Relaxed structures from a DFT study of these cases:
- solid Ti(O2CtBu)3(OtBu); molecular crystal, 2 formula units per primitive cell
- gaseous Ti(O2CtBu)3(OtBu); 2 formula units per primitive cell

They can include metastable forms, forms that only their symmetry keeps from distorting, and reference structures, such as a clean host or a free molecule. Many lattices were held, and may come from another functional.

The crystal (TiC19H36O7), relaxed in rev-vdW-DF2 with the lattice free:
{"group": "P2_1", "cell": {"a": 8.105, "b": 9.219, "c": 15.556, "beta": 91.07}, "sites": [["C", "2a", 0.0837, 0.8376, 0.4866], ["C", "2a", 0.1131, 0.8489, 0.9971], ["C", "2a", 0.1557, 0.175, 0.1764], ["C", "2a", 0.1924, 0.1847, 0.3369], ["C", "2a", 0.1943, 0.3674, 0.7281], ["C", "2a", 0.1983, 0.1038, 0.6843], ["C", "2a", 0.207, 0.1715, 0.8415], ["C", "2a", 0.232, 0.6115, 0.9457], ["C", "2a", 0.25, 0.7584, 0.4846], ["C", "2a", 0.2535, 0.6329, 0.5491], ["C", "2a", 0.2566, 0.2156, 0.7509], ["C", "2a", 0.2609, 0.7455, 0.0026], ["C", "2a", 0.2763, 0.2138, 0.2504], ["C", "2a", 0.2834, 0.7031, 0.395], ["C", "2a", 0.293, 0.6984, 0.0946], ["C", "2a", 0.3127, 0.3748, 0.2467], ["C", "2a", 0.3921, 0.8655, 0.5053], ["C", "2a", 0.4186, 0.8253, 0.9749], ["C", "2a", 0.435, 0.1244, 0.2442], ["H", "2a", 0.0008, 0.2957, 0.9816], ["H", "2a", 0.0199, 0.2624, 0.5256], ["H", "2a", 0.0407, 0.2374, 0.1814], ["H", "2a", 0.0584, 0.3688, 0.7282], ["H", "2a", 0.0625, 0.0988, 0.683], ["H", "2a", 0.0676, 0.8869, 0.5504], ["H", "2a", 0.0715, 0.1648, 0.8445], ["H", "2a", 0.0769, 0.2467, 0.3414], ["H", "2a", 0.0774, 0.9239, 0.4379], ["H", "2a", 0.0935, 0.8849, 0.9302], ["H", "2a", 0.1204, 0.5524, 0.9645], ["H", "2a", 0.1271, 0.0582, 0.1792], ["H", "2a", 0.1346, 0.9452, 0.0376], ["H", "2a", 0.1592, 0.5511, 0.5326], ["H", "2a", 0.1645, 0.0681, 0.3412], ["H", "2a", 0.21, 0.1986, 0.1134], ["H", "2a", 0.2156, 0.6463, 0.8783], ["H", "2a", 0.2281, 0.675, 0.6138], ["H", "2a", 0.236, 0.3986, 0.6637], ["H", "2a", 0.2416, 0.4473, 0.775], ["H", "2a", 0.2418, 0.1339, 0.62], ["H", "2a", 0.2472, 0.9957, 0.7009], ["H", "2a", 0.2516, 0.2521, 0.8889], ["H", "2a", 0.2606, 0.0654, 0.8583], ["H", "2a", 0.2738, 0.215, 0.3917], ["H", "2a", 0.3372, 0.5365, 0.9498], ["H", "2a", 0.3744, 0.5789, 0.551], ["H", "2a", 0.3841, 0.9037, 0.5721], ["H", "2a", 0.3858, 0.9603, 0.4623], ["H", "2a", 0.4053, 0.0083, 0.2496], ["H", "2a", 0.407, 0.858, 0.9069], ["H", "2a", 0.4386, 0.9243, 0.0133], ["H", "2a", 0.4718, 0.2552, 0.0178], ["H", "2a", 0.4763, 0.6532, 0.7041], ["H", "2a", 0.4866, 0.3131, 0.502], ["H", "2a", 0.4952, 0.1425, 0.1823], ["O", "2a", 0.1949, 0.469, 0.2429], ["O", "2a", 0.2341, 0.7731, 0.3273], ["O", "2a", 0.2383, 0.7702, 0.1594], ["O", "2a", 0.3705, 0.5901, 0.3817], ["O", "2a", 0.3831, 0.5884, 0.1127], ["O", "2a", 0.435, 0.2201, 0.7499], ["O", "2a", 0.4604, 0.4247, 0.2492], ["Ti", "2a", 0.3677, 0.6387, 0.2466]]}

A free molecule (19 C, 36 H, 7 O and 1 Ti atoms), relaxed in rev-vdW-DF2:
63
pbc="F F F"
H 3.889 -2.627 0.154
H 3.619 -0.978 0.79
H 2.873 -1.466 -0.756
H 1.875 -4.303 0.14
H 0.297 -3.742 0.767
H 0.925 -3.086 -0.769
H 2.967 -3.587 2.412
H 1.355 -3.05 2.966
H 2.728 -1.907 2.976
H 0.159 -0.146 -5.428
H 0.023 -1.382 -4.147
H 1.389 -0.245 -4.137
H -0.227 2.318 -4.881
H 0.994 2.236 -3.58
H -0.658 2.805 -3.215
H -2.198 0.678 -4.895
H -2.35 -0.546 -3.604
H -2.612 1.179 -3.228
H -4.599 -1.128 -0.563
H -5.273 -2.51 0.341
H -3.749 -2.694 -0.575
H -4.63 0.291 1.596
H -3.824 -0.315 3.06
H -5.318 -1.102 2.473
H -2.598 -3.551 1.531
H -4.113 -3.353 2.457
H -2.613 -2.571 3.028
H 0.542 4.595 1.631
H 0.98 3.682 3.093
H 2.031 5.012 2.524
H 1.95 4.321 -0.518
H 3.425 4.726 0.402
H 3.335 3.2 -0.526
H 3.952 1.898 1.577
H 4.025 3.417 2.513
H 2.978 2.081 3.066
O 0.999 -1.21 1.11
O 0.456 -0.534 -1.606
O -0.919 1.114 -1.168
O -1.715 -0.002 1.579
O -1.577 -1.38 -0.106
O 0.301 1.675 1.593
O 1.644 1.301 -0.083
C 3.153 -1.815 0.248
C 1.209 -3.432 0.235
C 2.263 -2.741 2.428
C 0.316 -0.343 -4.356
C -0.073 2.093 -3.814
C -2.014 0.479 -3.828
C -4.339 -2.007 0.048
C -4.379 -0.618 2.161
C -3.191 -2.845 2.132
C 1.387 4.179 2.201
C 2.762 3.901 0.097
C 3.361 2.606 2.177
C 1.917 -2.313 1.001
C -0.511 0.644 -3.527
C -3.562 -1.593 1.306
C 2.203 3.204 1.345
C -0.311 0.39 -2.046
C -2.246 -0.959 0.899
C 1.344 2.028 0.924
Ti -0.027 0.03 0.374

A free molecule (19 C, 36 H, 7 O and 1 Ti atoms), relaxed in rev-vdW-DF2:
63
pbc="F F F"
H 3.749 0.165 -3.053
H 2.381 -0.747 -2.34
H 3.744 -0.233 -1.309
H 4.022 2.692 -2.426
H 2.84 3.421 -1.301
H 4.016 2.217 -0.702
H 0.893 2.676 -2.756
H 0.718 0.955 -3.19
H 2.021 1.936 -3.931
H -2.709 -4.482 -0.675
H -2.3 -3.411 0.698
H -1.002 -4.123 -0.298
H -2.36 -3.667 -3.07
H -0.651 -3.295 -2.712
H -1.71 -2.033 -3.378
H -4.221 -2.649 -1.644
H -3.806 -1.599 -0.256
H -3.568 -1.012 -1.926
H 1.591 -3.719 1.91
H 0.674 -3.052 3.289
H 2.24 -3.861 3.571
H 1.556 -0.967 4.512
H 3.062 -0.192 3.978
H 3.121 -1.789 4.775
H 3.747 -2.608 1.139
H 4.411 -2.764 2.793
H 4.377 -1.171 1.991
H -2.106 3.611 2.496
H -1.32 4.718 1.348
H -3.073 4.853 1.651
H -4.033 1.641 -0.095
H -3.695 1.787 1.654
H -4.665 3.038 0.826
H -2.905 3.218 -1.756
H -3.563 4.613 -0.851
H -1.814 4.502 -1.177
O 1.591 1.178 -0.689
O -0.231 -0.894 -1.445
O -1.287 -0.987 0.472
O 1.089 0.087 2.081
O 1.473 -1.4 0.533
O -0.637 1.871 1.247
O -1.248 1.483 -0.81
C 3.111 0.055 -2.162
C 3.379 2.496 -1.554
C 1.445 1.759 -3.01
C -2.018 -3.699 -0.324
C -1.674 -2.893 -2.694
C -3.509 -1.896 -1.272
C 1.684 -3.209 2.879
C 2.548 -1.159 4.077
C 3.827 -2.117 2.119
C -2.238 4.143 1.545
C -3.811 2.351 0.716
C -2.713 3.917 -0.93
C 2.39 1.373 -1.87
C -2.085 -2.49 -1.275
C 2.433 -1.869 2.725
C -2.537 3.169 0.4
C -1.156 -1.419 -0.736
C 1.641 -1.027 1.745
C -1.422 2.153 0.265
Ti 0.291 0.354 0.182
